Relaxed structures: Pnnm Bi2O2S(021) on R-3m KHoS2(10-11)

2 cells of Bi2O2S(021) on 4 of KHoS2(10-11), with [100] along [1-210]; the film is strained by +3.9% and +3.3% in the plane and −2.8% along its normal. The learned potential PET-MAD placed the film on the substrate, for up to three pairs of terminations. DFT then relaxed up to 6 Å on each side of the interface, with the rest of the substrate held and the rest of the film rigid, and the same atoms of each slab alone.

The interface (56 Bi, 24 Ho, 24 K, 56 O and 76 S atoms), relaxed in r2SCAN+rVV10:
236
Lattice="-7.9991 0 0 3.9996 -14.7261 0 0 0 57.6" pbc="T T F"
K -2.024 -10.399 7.151
K -4.024 -3.036 7.151
S -0.03 -8.279 8.037
S -3.968 -8.213 7.99
S -2.03 -0.916 8.037
S -5.968 -0.85 7.99
Ho -4.014 -14.295 9.071
Ho 0.013 -14.224 9.116
Ho -6.014 -6.932 9.071
Ho -1.986 -6.861 9.116
S -2.019 -12.428 9.794
S -4.019 -5.065 9.794
S 2.018 -12.489 9.855
S 0.019 -5.125 9.855
K -4.04 -10.152 10.554
K 0.041 -10.169 10.576
K -6.039 -2.789 10.554
K -1.959 -2.806 10.576
S -2.01 -7.843 11.569
S 2.011 -7.842 11.559
S -4.01 -0.48 11.569
S 0.011 -0.479 11.559
Ho -2.002 -13.47 12.391
Ho 2.004 -13.488 12.398
Ho -4.002 -6.107 12.391
Ho 0.004 -6.125 12.398
S -4 -11.851 13.325
S 0 -11.851 13.325
S -5.999 -4.488 13.325
S -2 -4.488 13.325
K -2 -9.536 14.126
K 2 -9.536 14.126
K -4 -2.173 14.126
K 0 -2.173 14.126
S -2 -14.584 14.928
S 2 -14.584 14.928
S -4 -7.22 14.928
S 0 -7.22 14.928
Ho -4 -12.946 15.837
Ho 0 -12.946 15.837
Ho -5.999 -5.582 15.837
Ho -2 -5.582 15.837
S -2 -11.308 16.746
S 2 -11.308 16.746
S -4 -3.945 16.746
S 0 -3.945 16.746
K -4 -8.992 17.547
K 0 -8.992 17.547
K -5.999 -1.629 17.547
K -2 -1.629 17.547
S -4 -14.04 18.349
S 0 -14.04 18.349
S -5.999 -6.677 18.349
S -2 -6.677 18.349
Ho -2 -12.402 19.258
Ho 2 -12.402 19.258
Ho -4 -5.039 19.258
Ho 0 -5.039 19.258
S -4 -10.764 20.167
S 0 -10.764 20.167
S -5.999 -3.401 20.167
S -2 -3.401 20.167
K -2 -8.449 20.968
K 2 -8.449 20.968
K -4 -1.086 20.968
K 0 -1.086 20.968
S -2 -13.497 21.77
S 2 -13.497 21.77
S -4 -6.134 21.77
S 0 -6.134 21.77
Ho -5.993 -4.552 22.567
Ho -1.994 -4.557 22.564
Ho -4.005 -11.814 22.8
Ho -0.015 -11.812 22.78
S -3.987 -2.83 23.385
S 0.003 -2.829 23.373
S 1.989 -10.24 23.724
S -2.014 -10.244 23.777
K -6.074 -0.359 24.407
K -1.957 -0.391 24.382
K -4.019 -8.016 24.651
K 0.035 -8.045 24.689
S -1.96 -5.68 25.138
S -5.988 -5.64 25.088
S -4.031 -12.858 25.409
S -0.056 -12.827 25.387
Ho -3.971 -3.945 25.662
Ho 0.039 -3.908 25.661
Ho 1.982 -11.316 26.528
Ho -2.109 -11.342 26.585
S -1.951 -2.471 26.593
S -5.913 -2.419 26.584
S -4.008 -9.593 27.439
S -0.075 -9.714 27.522
K -3.727 -0.116 27.533
K -1.824 -6.928 28.214
O 2.029 -12.335 28.419
O -2.381 -12.182 28.76
Bi 0.682 -3.044 28.88
Bi -3.413 -3.308 28.993
O -1.871 -4.624 29.499
O -5.72 -4.267 29.515
Bi -4.462 -12.903 29.714
S -1.952 -1.204 29.723
S -6.032 -0.967 29.676
Bi -0.764 -12.809 30.061
Bi -2.862 -9.613 30.131
Bi 1.197 -9.47 30.094
O -4.427 -10.991 30.723
O -0.392 -10.862 30.795
S -4.235 -7.546 30.921
S -0.234 -7.495 30.943
O 0.188 -3.451 31.135
O -3.745 -3.481 31.207
Bi -1.696 -4.507 31.699
Bi -5.737 -4.437 31.691
Bi -3.616 -1.278 31.9
Bi 0.256 -1.331 31.907
S -2.001 -13.318 32.291
S 2.011 -13.558 32.482
O -2.47 -9.818 32.487
O 1.556 -9.785 32.46
O -5.841 -2.401 32.595
O -1.794 -2.397 32.624
Bi -4.667 -10.805 33.165
Bi -0.625 -10.744 33.204
Bi -2.652 -7.67 33.35
Bi 1.402 -7.648 33.38
O -4.42 -8.734 34.106
O -0.392 -8.697 34.106
S -4.048 -5.139 34.127
S -0.029 -5.097 34.137
O -3.811 -1.347 34.233
O 0.2 -1.337 34.242
Bi -5.692 -2.365 34.869
Bi -1.692 -2.365 34.869
Bi -3.697 -13.946 34.953
Bi 0.303 -13.946 34.953
S -2.09 -11.289 35.694
S 1.91 -11.289 35.694
O -2.351 -7.631 35.72
O 1.649 -7.631 35.72
O -5.829 -0.234 35.665
O -1.83 -0.234 35.665
Bi -4.489 -8.652 36.435
Bi -0.489 -8.652 36.435
Bi -6.484 -5.505 36.521
Bi -2.484 -5.505 36.521
O -4.352 -6.519 37.232
O -0.353 -6.519 37.232
O -3.83 -13.915 37.287
O 0.17 -13.915 37.287
S -4.091 -2.85 37.261
S -0.091 -2.85 37.261
Bi -5.692 -0.209 38.003
Bi -1.692 -0.209 38.003
Bi -3.697 -11.79 38.087
Bi 0.303 -11.79 38.087
O -1.83 -12.804 38.799
O 2.17 -12.804 38.799
S -2.09 -9.133 38.828
S 1.91 -9.133 38.828
O -6.351 -5.475 38.854
O -2.351 -5.475 38.854
Bi -4.489 -6.496 39.569
Bi -0.489 -6.496 39.569
Bi -6.484 -3.349 39.655
Bi -2.484 -3.349 39.655
O -3.83 -11.759 40.421
O 0.17 -11.759 40.421
O -4.352 -4.363 40.366
O -0.353 -4.363 40.366
S -4.091 -0.694 40.395
S -0.091 -0.694 40.395
Bi -1.692 -12.779 41.137
Bi 2.308 -12.779 41.137
Bi -3.697 -9.634 41.222
Bi 0.303 -9.634 41.222
O -1.83 -10.648 41.933
O 2.17 -10.648 41.933
S -6.089 -6.977 41.962
S -2.09 -6.977 41.962
O -6.351 -3.319 41.988
O -2.351 -3.319 41.988
Bi -4.489 -4.34 42.703
Bi -0.489 -4.34 42.703
Bi -6.484 -1.193 42.789
Bi -2.484 -1.193 42.789
S -4.091 -13.264 43.529
S -0.091 -13.264 43.529
O -4.352 -2.207 43.5
O -0.353 -2.207 43.5
O -3.83 -9.603 43.555
O 0.17 -9.603 43.555
Bi -1.692 -10.623 44.271
Bi 2.308 -10.623 44.271
Bi -3.697 -7.478 44.356
Bi 0.303 -7.478 44.356
O -1.83 -8.492 45.067
O 2.17 -8.492 45.067
S -6.089 -4.821 45.096
S -2.09 -4.821 45.096
O -6.351 -1.163 45.123
O -2.351 -1.163 45.123
Bi -2.499 -13.861 45.859
Bi 1.501 -13.861 45.859
Bi -4.702 -2.38 45.928
Bi -0.703 -2.38 45.928
S -3.907 -11.019 46.707
S 0.092 -11.019 46.707
O -3.787 -7.402 46.681
O 0.212 -7.402 46.681
O -4.407 -0.008 46.668
O -0.408 -0.008 46.668
Bi -5.57 -8.475 47.386
Bi -1.57 -8.475 47.386
Bi -3.622 -5.261 47.739
Bi 0.378 -5.261 47.739
S -6.32 -2.516 48.112
S -2.321 -2.516 48.112
O -2.448 -13.807 48.264
O 1.552 -13.807 48.264
O -5.756 -6.344 48.275
O -1.756 -6.344 48.275
Bi -4.465 -0.078 48.832
Bi -0.466 -0.078 48.832
Bi -2.717 -11.73 49.024
Bi 1.282 -11.73 49.024
O -4.469 -12.714 49.659
O -0.469 -12.714 49.659
S -4.015 -8.735 49.785
S -0.016 -8.735 49.785
O -3.739 -5.488 49.911
O 0.261 -5.488 49.911
Bi -5.455 -6.638 50.404
Bi -1.455 -6.638 50.404

The strained slab of Pnnm Bi2O2S(021) alone (56 Bi, 56 O and 28 S atoms), relaxed in r2SCAN+rVV10:
140
Lattice="-7.9991 0 0 3.9996 -14.7261 0 0 0 35.84" pbc="T T F"
Bi -3.48 -3.174 7.105
Bi 0.593 -3.102 7.112
O -1.82 -4.481 7.43
O -5.671 -4.306 7.529
S -5.914 -1.071 7.731
S -1.907 -1.13 7.809
O -2.48 -11.979 7.863
O 1.534 -12.001 7.877
Bi -0.758 -12.998 8.522
Bi 3.271 -12.998 8.536
Bi 1.51 -9.959 8.638
Bi -2.477 -9.932 8.646
O -4.449 -10.823 9.213
O -0.459 -10.834 9.196
S -0.05 -7.16 9.229
S -3.919 -6.929 9.24
O -3.744 -3.472 9.228
O 0.228 -3.523 9.168
Bi -1.616 -5.006 9.475
Bi -5.559 -4.692 9.669
Bi -3.585 -1.451 10.194
Bi 0.318 -1.521 10.218
O -2.413 -9.877 10.789
O 1.58 -9.895 10.781
S -1.836 -13.509 10.862
S 2.171 -13.517 10.874
O -5.79 -2.465 10.913
O -1.748 -2.332 10.96
Bi -4.561 -10.726 11.656
Bi -0.559 -10.726 11.661
Bi -2.733 -7.433 11.715
Bi 1.253 -7.42 11.706
O -4.389 -8.687 12.411
O -0.374 -8.692 12.428
S -4.141 -5.213 12.486
S -0.131 -5.229 12.472
O -3.811 -1.341 12.543
O 0.209 -1.344 12.55
Bi -5.707 -2.351 13.188
Bi -1.707 -2.351 13.188
Bi -3.712 -13.932 13.273
Bi 0.288 -13.932 13.273
S -2.105 -11.275 14.013
S 1.895 -11.275 14.013
O -2.366 -7.617 14.04
O 1.633 -7.617 14.04
O -5.844 -0.221 13.984
O -1.845 -0.221 13.984
Bi -4.504 -8.638 14.754
Bi -0.504 -8.638 14.754
Bi -6.499 -5.491 14.84
Bi -2.499 -5.491 14.84
O -3.845 -13.901 15.606
O 0.155 -13.901 15.606
O -4.367 -6.505 15.551
O -0.368 -6.505 15.551
S -4.106 -2.837 15.58
S -0.106 -2.837 15.58
Bi -5.707 -0.195 16.323
Bi -1.707 -0.195 16.323
Bi -3.712 -11.777 16.407
Bi 0.288 -11.777 16.407
O -1.845 -12.791 17.118
O 2.155 -12.791 17.118
S -2.105 -9.119 17.147
S 1.895 -9.119 17.147
O -6.366 -5.461 17.174
O -2.366 -5.461 17.174
Bi -4.504 -6.482 17.888
Bi -0.504 -6.482 17.888
Bi -6.499 -3.335 17.974
Bi -2.499 -3.335 17.974
O -3.845 -11.745 18.74
O 0.155 -11.745 18.74
O -4.367 -4.349 18.685
O -0.368 -4.349 18.685
S -4.106 -0.68 18.714
S -0.106 -0.68 18.714
Bi -1.707 -12.765 19.456
Bi 2.292 -12.765 19.456
Bi -3.712 -9.62 19.541
Bi 0.288 -9.62 19.541
O -1.845 -10.634 20.252
O 2.155 -10.634 20.252
S -6.104 -6.963 20.281
S -2.105 -6.963 20.281
O -6.366 -3.305 20.308
O -2.366 -3.305 20.308
Bi -4.504 -4.326 21.022
Bi -0.504 -4.326 21.022
Bi -6.499 -1.179 21.108
Bi -2.499 -1.179 21.108
S -4.106 -13.251 21.848
S -0.106 -13.251 21.848
O -4.367 -2.193 21.819
O -0.368 -2.193 21.819
O -3.845 -9.589 21.874
O 0.155 -9.589 21.874
Bi -1.707 -10.609 22.591
Bi 2.292 -10.609 22.591
Bi -3.712 -7.464 22.675
Bi 0.288 -7.464 22.675
O -1.845 -8.479 23.386
O 2.155 -8.479 23.386
S -6.104 -4.807 23.415
S -2.105 -4.807 23.415
O -6.366 -1.149 23.442
O -2.366 -1.149 23.442
Bi -2.514 -13.847 24.179
Bi 1.486 -13.847 24.179
Bi -4.717 -2.366 24.248
Bi -0.718 -2.366 24.248
O -0.423 -14.72 24.987
O 3.577 -14.72 24.987
S -3.922 -11.005 25.026
S 0.077 -11.005 25.026
O -3.802 -7.388 25
O 0.197 -7.388 25
Bi -5.585 -8.461 25.705
Bi -1.586 -8.461 25.705
Bi -3.637 -5.247 26.058
Bi 0.363 -5.247 26.058
S -6.335 -2.502 26.432
S -2.336 -2.502 26.432
O -2.463 -13.793 26.583
O 1.536 -13.793 26.583
O -5.771 -6.33 26.594
O -1.771 -6.33 26.594
Bi -4.48 -0.064 27.151
Bi -0.481 -0.064 27.151
Bi -2.732 -11.716 27.343
Bi 1.268 -11.716 27.343
O -4.484 -12.7 27.978
O -0.484 -12.7 27.978
S -4.03 -8.721 28.104
S -0.031 -8.721 28.104
O -3.754 -5.474 28.231
O 0.246 -5.474 28.231
Bi -5.47 -6.625 28.724
Bi -1.47 -6.625 28.724
